Relaxed point defects in MgCdSi2As4 (I-4)

Each is one defect in a periodic cell, named by the atoms that it adds and removes. Nearby atoms may have rearranged, and its site needn't be the most stable one. Unless it was free, the lattice is the bulk crystal's, which may come from another functional.

Ag in place of one Mg atom (AgAs24Cd6Mg5Si12, charge -1), relaxed in r2SCAN:
48
Lattice="-8.8696 2.9565 -5.4115 -2.9565 8.8696 5.4115 2.9565 8.8696 -5.4115" pbc="T T T"
Cd -5.934 8.874 -8.132
As -7.413 7.151 -6.739
As -4.412 10.572 -6.75
As -7.416 13.071 -6.743
Si -5.917 5.904 -5.401
Mg -2.949 8.875 -5.423
Si -5.912 11.821 -5.424
As -7.181 4.404 -4.099
As -4.65 7.418 -4.087
As 1.267 7.418 -4.103
As -7.165 10.328 -4.086
As -1.241 10.318 -4.091
As -4.658 13.321 -4.086
As -7.166 16.238 -4.092
Si -5.927 2.969 -2.728
Cd -8.863 5.904 -2.726
Cd -2.958 5.908 -2.702
Si 0.007 8.844 -2.724
Si -5.912 8.868 -2.717
Cd -8.89 11.82 -2.698
Cd -2.936 11.829 -2.713
Si -5.917 14.781 -2.717
As -1.443 1.678 -1.318
As -4.46 4.198 -1.328
As -7.363 7.615 -1.334
As -1.458 7.617 -1.324
As -10.378 10.133 -1.317
As -4.451 10.124 -1.332
As -7.371 13.53 -1.333
As -1.454 13.543 -1.329
As -4.452 16.033 -1.337
Si -2.944 2.944 -0.027
Mg -5.908 5.91 -0.007
Mg 0.001 5.904 0
Si -8.877 8.872 -0.027
Si -2.959 8.868 0.001
Ag -11.815 11.821 0.005
Mg -5.923 11.819 0
Mg -0.003 11.826 -0.009
Si -2.96 14.789 0.009
As -1.708 4.451 1.324
As -4.211 7.365 1.326
As -7.631 10.366 1.323
As -1.706 10.376 1.325
As -4.217 13.274 1.323
Si -2.941 5.919 2.701
Cd -5.905 8.891 2.703
Si -2.98 11.811 2.709

Ag in place of one Mg atom (AgAs24Cd6Mg5Si12, charge +1), relaxed in r2SCAN:
48
Lattice="-8.8696 2.9565 -5.4115 -2.9565 8.8696 5.4115 2.9565 8.8696 -5.4115" pbc="T T T"
Ag -5.918 11.821 -10.804
Cd -5.887 8.891 -8.147
Cd -5.914 14.763 -8.125
As -4.427 10.583 -6.752
As -7.419 13.072 -6.761
As -7.396 7.2 -6.746
Si -5.872 5.952 -5.448
Mg -2.955 8.868 -5.45
Si -5.932 11.829 -5.421
Si -0.045 11.871 -5.388
Mg -8.862 14.768 -5.414
Mg -2.946 14.777 -5.393
Si -5.88 17.703 -5.368
As -7.166 4.442 -4.173
As -4.646 7.426 -4.074
As 1.249 7.385 -4.141
As -7.18 10.331 -4.067
As -1.276 10.33 -4.106
As -4.657 13.31 -4.097
As -7.163 16.216 -4.073
Si -0.001 8.883 -2.758
Si -5.927 2.942 -2.733
Cd -2.945 5.935 -2.712
Si -5.913 8.879 -2.709
Cd -8.887 11.832 -2.687
Cd -2.977 11.807 -2.713
Si -5.906 14.753 -2.72
Si -0.002 14.795 -2.654
Cd -2.928 17.71 -2.681
As -4.463 4.227 -1.368
As -7.363 7.608 -1.338
As -1.438 7.623 -1.349
As -4.457 10.113 -1.31
As -7.357 13.525 -1.331
As -1.458 13.497 -1.331
As -4.455 16.004 -1.333
As -1.467 1.709 -1.248
As -10.337 10.122 -1.238
Mg -0.004 5.926 0.003
Si -2.933 8.875 -0.004
Mg -5.909 11.823 0.004
Si -2.968 14.726 -0.018
As -1.701 4.475 1.349
As -4.175 7.371 1.336
As -1.692 10.37 1.347
As -7.592 10.361 1.354
As -4.221 13.258 1.361
Si -2.931 11.813 2.737

Ag in place of one Mg atom (AgAs24Cd6Mg5Si12, charge +3), relaxed in r2SCAN:
48
Lattice="-8.8696 2.9565 -5.4115 -2.9565 8.8696 5.4115 2.9565 8.8696 -5.4115" pbc="T T T"
Ag -5.923 11.818 -10.769
Cd -5.878 8.876 -8.142
Si -2.95 11.798 -8.09
Cd -5.905 14.733 -8.128
As -4.445 10.575 -6.75
As -7.397 7.204 -6.75
As -7.39 13.087 -6.728
Si -5.854 5.945 -5.445
Mg -2.965 8.857 -5.444
Si -5.915 11.828 -5.379
Mg -8.856 14.777 -5.386
Mg -2.955 14.763 -5.417
Si -0.043 11.861 -5.323
Si -5.876 17.707 -5.315
As -7.149 4.415 -4.197
As -4.652 7.429 -4.069
As 1.251 7.415 -4.145
As -7.163 10.305 -4.073
As -1.264 10.29 -4.096
As -4.63 13.31 -4.089
As -7.15 16.208 -4.054
Cd -2.922 5.944 -2.725
Si -5.912 8.875 -2.667
Si 0.006 8.895 -2.67
Cd -8.885 11.826 -2.717
Cd -2.977 11.797 -2.697
Si -5.883 14.745 -2.694
Cd -2.93 17.685 -2.696
Si -0.016 14.791 -2.605
As -4.411 4.225 -1.377
As -7.403 7.612 -1.351
As -7.361 13.51 -1.357
As -1.478 1.681 -1.262
As -1.449 7.612 -1.33
As -4.434 10.1 -1.302
As -1.461 13.481 -1.313
As -4.438 16.013 -1.325
As -10.313 10.142 -1.248
Mg -0.008 5.915 0.015
Si -2.94 8.863 0.032
Mg -5.897 11.825 -0.023
Si -2.967 14.717 0.016
As -4.177 7.325 1.319
As -7.573 10.387 1.348
As -1.693 10.37 1.34
As -1.691 4.477 1.374
As -4.228 13.244 1.354
Si -2.931 11.8 2.761

Ag in place of one Mg atom (AgAs24Cd6Mg5Si12, atomic moments summing to 0.6 μB), relaxed in r2SCAN:
48
Lattice="-8.8696 2.9565 -5.4115 -2.9565 8.8696 5.4115 2.9565 8.8696 -5.4115" pbc="T T T"
Cd -5.917 8.887 -8.154
As -7.411 7.18 -6.754
As -4.427 10.578 -6.763
As -7.424 13.073 -6.763
Si -5.9 5.933 -5.437
Mg -2.96 8.873 -5.445
Ag 2.945 8.867 -5.413
Si -5.929 11.825 -5.434
Si -5.905 17.72 -5.417
As -7.18 4.426 -4.151
As -4.655 7.425 -4.091
As 1.244 7.404 -4.137
As -7.177 10.332 -4.085
As -1.269 10.326 -4.106
As -4.667 13.319 -4.104
As -7.172 16.229 -4.097
Si -0.005 8.865 -2.75
Si -5.934 2.954 -2.745
Cd -8.875 5.898 -2.733
Cd -2.96 5.924 -2.715
Si -5.919 8.874 -2.723
Cd -8.896 11.829 -2.7
Cd -2.966 11.824 -2.725
Si -5.92 14.77 -2.731
Si 0 14.793 -2.693
As -4.471 4.214 -1.361
As -1.467 1.703 -1.294
As -7.367 7.607 -1.348
As -1.453 7.621 -1.344
As -10.365 10.126 -1.287
As -4.46 10.121 -1.333
As -7.371 13.531 -1.342
As -1.464 13.523 -1.34
As -4.463 16.02 -1.344
Si -2.986 2.977 -0.008
Mg -5.912 5.911 -0.005
Mg -0.006 5.917 -0.006
Si -2.953 8.875 -0.014
Mg -5.922 11.823 -0.012
Mg -0.005 11.821 -0.019
Si -2.976 14.756 -0.016
As -1.712 4.464 1.326
As -4.198 7.37 1.318
As -7.615 10.363 1.325
As -1.704 10.374 1.324
As -4.229 13.266 1.334
Cd -5.901 8.86 2.705
Si -2.959 11.815 2.71

Ag in place of one Mg atom (AgAs24Cd6Mg5Si12, charge +2, atomic moments summing to 0.6 μB), relaxed in r2SCAN:
48
Lattice="-8.8696 2.9565 -5.4115 -2.9565 8.8696 5.4115 2.9565 8.8696 -5.4115" pbc="T T T"
Ag -5.922 11.823 -10.792
Cd -5.887 8.888 -8.15
Si -2.966 11.808 -8.123
Cd -5.912 14.757 -8.129
As -7.402 7.207 -6.755
As -4.442 10.584 -6.753
As -7.404 13.083 -6.75
Si -5.868 5.953 -5.451
Mg -2.963 8.864 -5.45
Si -5.929 11.833 -5.401
Si -0.041 11.87 -5.367
Mg -8.861 14.773 -5.407
Mg -2.952 14.772 -5.403
Si -5.885 17.705 -5.345
As -7.164 4.435 -4.188
As 1.246 7.404 -4.155
As -4.655 7.433 -4.074
As -7.176 10.319 -4.07
As -1.267 10.315 -4.111
As -4.646 13.311 -4.094
As -7.163 16.213 -4.065
Cd -2.937 5.941 -2.721
Si -5.917 8.879 -2.687
Si 0.003 8.896 -2.722
Cd -8.89 11.835 -2.7
Cd -2.98 11.801 -2.712
Si -5.899 14.749 -2.713
Cd -2.932 17.7 -2.696
Si -0.013 14.794 -2.643
As -4.445 4.231 -1.377
As -1.471 1.699 -1.268
As -7.383 7.61 -1.341
As -1.443 7.622 -1.348
As -10.33 10.131 -1.251
As -4.449 10.111 -1.308
As -7.36 13.521 -1.343
As -1.457 13.487 -1.332
As -4.451 16.013 -1.336
Mg -0.01 5.925 0.002
Si -2.936 8.873 0.004
Mg -5.904 11.827 -0.009
Si -2.967 14.722 -0.017
As -4.177 7.356 1.321
As -7.589 10.377 1.346
As -1.692 10.37 1.339
As -1.697 4.478 1.355
As -4.225 13.262 1.351
Si -2.931 11.811 2.734
